Relaxed point defects in HfSnO4 (Cmmm)

Each is one defect in a periodic cell, named by the atoms that it adds and removes. Nearby atoms may have rearranged, and its site needn't be the most stable one. Unless it was free, the lattice is the bulk crystal's, which may come from another functional.

O in place of one Hf atom (Hf11O49Sn12, charge -6), loosely relaxed in r2SCAN:
72
Lattice="6.8309 -6.7791 0 6.8309 6.7791 0 0 -6.7791 9.6041" pbc="T T T"
O 8.157 -3.302 0.006
O 2.171 0.024 0.024
O 6.738 1.376 1.45
O 3.645 -2.054 1.481
O 13.01 -1.355 1.529
Sn 3.46 0.019 1.547
Sn 10.431 0.024 1.549
Sn 6.753 -3.379 1.616
O 10.238 -2.055 1.561
O 6.825 -1.259 1.616
O 3.458 2.128 1.559
O 10.18 2.131 1.59
Sn 6.843 3.534 1.593
O 6.839 -5.345 1.804
O 1.426 -2.072 2.667
Hf 6.949 -6.968 2.882
Hf 3.056 -3.267 3.113
O 8.988 -0.039 3.131
O 4.804 0.08 3.148
O 4.78 -6.71 3.232
O 9.023 -6.511 3.188
Hf 10.211 -3.364 3.154
O 12.285 -3.431 3.207
O 5.38 -3.284 3.195
O 8.163 -3.298 3.195
Hf 6.952 0.296 3.228
O 7.987 2.472 3.336
Sn 6.755 -3.328 4.726
O 10.254 -2.014 4.748
O 6.858 -1.238 4.725
O 6.778 -8.114 4.774
Sn 3.446 -6.704 4.761
O 6.817 -5.42 4.78
O 3.387 -4.635 4.767
O 10.295 -4.642 4.8
Sn 13.598 -3.425 4.793
O 3.367 -2.006 4.756
Sn 3.479 0.07 4.756
O 6.545 1.297 4.944
Hf 6.819 -6.73 6.266
O 8.914 -6.74 6.344
O 5.459 -3.414 6.349
O 8.154 -3.406 6.304
O 1.336 -3.296 6.321
Hf 3.411 -3.339 6.337
O 8.925 0.021 6.337
O 4.722 -6.732 6.405
Hf 10.21 -3.302 6.36
O 12.285 -3.271 6.392
O 4.693 -0.046 6.399
Hf 6.803 -0.021 6.566
O 6.887 -12.095 7.789
O 6.84 -1.469 7.822
O 6.851 -8.083 7.938
O 6.872 -5.461 7.939
O 3.362 -4.656 7.933
O 10.175 -4.645 7.906
Sn 6.857 -10.149 7.978
O 3.397 -8.82 7.976
O 10.199 -8.826 7.967
Sn 3.333 -6.74 8.01
Sn 10.209 -6.738 7.988
Sn 6.834 -3.413 7.972
O 5.5 -10.135 9.541
O 4.791 -6.732 9.509
O 11.483 -6.571 9.49
O 5.465 -3.47 9.518
Hf 6.84 -6.81 9.591
O 8.885 -6.771 9.602
Hf 3.419 -3.366 9.566
O 8.18 -3.39 9.579
Hf 10.271 -3.396 9.57

O in place of one Hf atom (Hf11O49Sn12, charge -5, atomic moments summing to 0.9 μB), loosely relaxed in r2SCAN:
72
Lattice="6.8309 -6.7791 0 6.8309 6.7791 0 0 -6.7791 9.6041" pbc="T T T"
O 8.161 -3.304 0.003
O 2.162 0.018 0.007
O 3.686 -2.022 1.469
O 13.103 -1.367 1.549
Sn 3.442 0.044 1.528
Sn 10.359 0.047 1.544
O 6.788 1.367 1.542
Sn 6.773 -3.376 1.591
O 10.231 -2.039 1.565
O 6.804 -1.278 1.585
O 3.444 2.137 1.571
O 10.188 2.148 1.586
Sn 6.811 3.497 1.559
O 6.806 -5.33 1.795
O 1.526 -2.176 2.613
Hf 6.871 -6.901 2.905
Hf 3.249 -3.262 3.127
O 8.935 0.023 3.145
O 4.738 -6.716 3.215
O 8.971 -6.602 3.158
O 12.304 -3.433 3.212
O 5.416 -3.282 3.193
O 8.161 -3.298 3.19
Hf 10.222 -3.34 3.155
O 4.755 0.052 3.157
Hf 6.858 0.08 3.227
O 8.109 2.757 3.416
Sn 6.773 -3.387 4.741
O 6.825 -1.305 4.743
O 6.797 -8.12 4.759
Sn 3.421 -6.703 4.763
Sn 10.254 -6.711 4.76
O 6.808 -5.458 4.76
O 3.441 -4.641 4.773
O 10.264 -4.648 4.776
Sn 13.582 -3.422 4.831
O 3.385 -2.001 4.779
O 10.243 -2.011 4.754
O 6.666 1.285 4.852
Hf 6.808 -6.76 6.282
O 5.46 -3.437 6.35
O 8.152 -3.431 6.31
O 1.33 -3.288 6.349
O 8.916 0.03 6.335
O 4.718 -6.741 6.4
O 8.902 -6.743 6.358
Hf 3.403 -3.346 6.351
Hf 10.201 -3.317 6.36
O 12.275 -3.285 6.397
O 4.695 0.01 6.371
Hf 6.799 -0.003 6.56
O 6.865 -12.088 7.781
O 6.828 -1.458 7.805
O 6.861 -5.455 7.933
O 3.359 -4.652 7.945
O 10.183 -4.642 7.919
Sn 6.85 -10.144 7.99
O 3.393 -8.816 7.962
O 10.22 -8.819 7.967
O 6.831 -8.074 7.959
Sn 3.331 -6.735 8
Sn 10.232 -6.732 7.987
Sn 6.826 -3.4 7.963
O 5.495 -10.14 9.543
O 4.789 -6.687 9.514
O 11.475 -6.609 9.518
O 5.464 -3.486 9.524
Hf 3.431 -10.15 9.561
Hf 10.244 -10.133 9.565
Hf 6.832 -6.751 9.577
O 8.872 -6.752 9.592
O 8.169 -3.399 9.571
